Relaxed surfaces of RbRe3As2 (C2/m)

Miller indices refer to the conventional cell with roughly a = 12.3 Å, b = 4.1 Å, c = 10.6 Å, beta = 108.1°. A slab's termination, or an adsorbate's site, needn't be the most stable one. Unless it was free, the lattice is the bulk crystal's, which may come from another functional.

A (001) slab (4 As, 2 Rb and 6 Re atoms), relaxed in PBEsol:
12
Lattice="4.0469 0 0 -2.0235 6.0943 0 0 0 24.5997" pbc="T T F"
Rb 0 4.668 8.039
As 0 0.41 9.801
As 2.023 2.833 9.801
Re 2.023 0.705 11.402
Re 0 2.537 11.402
Re 2.023 4.669 11.568
Re 0 4.668 13.032
Re 0 0.705 13.198
Re 2.023 2.537 13.198
As 2.023 0.41 14.799
As 0 2.832 14.799
Rb 2.023 4.669 16.561

A (001) slab (8 As, 4 Rb and 12 Re atoms), relaxed in PBEsol:
24
Lattice="6.4215 0 0 2.5505 7.6815 0 0 0 27.3279" pbc="T T F"
Rb 4.535 2.8 8.715
Rb 3.892 7.214 9.4
As 3.722 0.892 11.177
As 6.72 2.068 11.161
As 4.983 4.75 11.189
As 7.953 5.849 11.155
Re 5.75 0.221 12.75
Re 4.654 2.72 12.762
Re 7.025 4.064 12.768
Re 5.93 6.559 12.768
Re 1.989 1.472 12.935
Re 3.263 5.313 12.941
Re 2.631 3.391 14.393
Re 3.907 7.231 14.387
Re 4.016 0.798 14.56
Re 6.387 2.142 14.566
Re 5.291 4.641 14.578
Re 7.661 5.985 14.56
As 6.058 0.113 16.139
As 4.321 2.795 16.167
As 7.319 3.971 16.151
As 5.638 6.695 16.173
Rb 3.278 5.33 17.928
Rb 6.505 2.063 18.613

A (001) slab with As4Re6 beyond the crystal's formula (16 As, 6 Rb and 24 Re atoms), relaxed in PBEsol:
46
Lattice="6.4215 0 0 2.5505 7.6815 0 0 0 34.6635" pbc="T T F"
Rb 5.71 2.37 7.924
As 3.332 1.002 9.796
As 1.664 3.739 9.796
As 4.634 4.884 9.801
As 2.912 7.538 9.801
Re 1.307 1.701 11.391
Re 3.688 3.039 11.39
Re 2.583 5.538 11.395
Re 4.963 6.884 11.393
Re 5.069 0.451 11.57
Re 6.348 4.289 11.57
Re 5.711 2.369 13.02
Re 6.986 6.21 13.024
Re 3.039 1.125 13.197
Re 1.953 3.617 13.205
Re 4.315 4.964 13.197
Re 3.227 7.459 13.205
As 1.027 1.793 14.808
As 3.968 2.947 14.777
As 2.304 5.633 14.809
As 5.241 6.789 14.778
Rb 4.983 0.478 16.645
Rb 6.258 4.321 16.646
Rb 2.714 3.361 18.017
Rb 3.989 7.204 18.019
As 3.731 0.892 19.885
As 6.668 2.049 19.854
As 5.004 4.734 19.886
As 7.945 5.888 19.856
Re 5.745 0.222 21.458
Re 4.657 2.718 21.467
Re 7.019 4.065 21.458
Re 5.933 6.556 21.467
Re 1.986 1.471 21.639
Re 3.261 5.312 21.643
Re 2.624 3.392 23.094
Re 3.903 7.23 23.094
Re 4.009 0.798 23.27
Re 6.389 2.143 23.269
Re 5.284 4.642 23.274
Re 7.665 5.98 23.272
As 6.06 0.144 24.863
As 4.338 2.798 24.863
As 7.308 3.943 24.867
As 5.64 6.679 24.867
Rb 3.262 5.312 26.739

A (001) slab with Rb2 beyond the crystal's formula (8 As, 6 Rb and 12 Re atoms), relaxed in PBEsol:
26
Lattice="4.0469 0 0 0 12.1887 0 0 0 27.3279" pbc="T T F"
Rb 0 3.521 8.619
Rb 0 11.523 8.618
Rb 2.023 7.522 9.416
As 2.023 3.189 11.176
As 0 5.687 11.179
As 0 9.354 11.179
As 2.023 11.852 11.176
Re 0 3.557 12.749
Re 0 11.483 12.749
Re 2.023 5.387 12.773
Re 2.023 9.654 12.774
Re 2.023 1.426 12.941
Re 0 7.521 12.93
Re 0 1.425 14.386
Re 2.023 7.52 14.398
Re 2.023 3.557 14.579
Re 0 5.387 14.554
Re 0 9.654 14.554
Re 2.023 11.483 14.579
As 2.023 5.686 16.149
As 2.023 9.354 16.149
As 0 3.188 16.152
As 0 11.851 16.152
Rb 0 7.519 17.912
Rb 2.023 3.517 18.71
Rb 2.023 11.52 18.709

A (001) slab with As6Rb4 beyond the crystal's formula (14 As, 8 Rb and 12 Re atoms), relaxed in PBEsol:
34
Lattice="6.4215 0 0 2.5505 7.6815 0 0 0 31.0671" pbc="T T F"
Rb 4.995 0.454 7.012
As 3.141 3.312 7.5
As 1.744 1.568 8.117
As 2.845 5.471 8.289
Rb 6.174 4.298 8.973
Rb 3.819 7.312 10.976
Rb 2.692 3.327 11.118
As 3.729 0.879 13.043
As 6.666 2.055 13.039
As 5.007 4.748 13.028
As 7.954 5.883 13.036
Re 5.751 0.221 14.63
Re 4.652 2.721 14.629
Re 7.026 4.065 14.627
Re 5.93 6.558 14.631
Re 1.989 1.472 14.807
Re 3.268 5.31 14.806
Re 2.626 3.393 16.261
Re 3.906 7.231 16.26
Re 4.015 0.801 16.437
Re 6.386 2.145 16.436
Re 5.29 4.639 16.44
Re 7.664 5.982 16.438
As 6.037 0.142 18.024
As 4.362 2.82 18.031
As 7.309 3.955 18.039
As 5.65 6.648 18.028
Rb 3.202 5.376 19.949
Rb 2.075 1.391 20.091
Rb 6.142 4.406 22.095
As 3.049 3.232 22.779
As 4.15 7.136 22.95
As 2.754 5.391 23.568
Rb 4.77 0.568 24.055
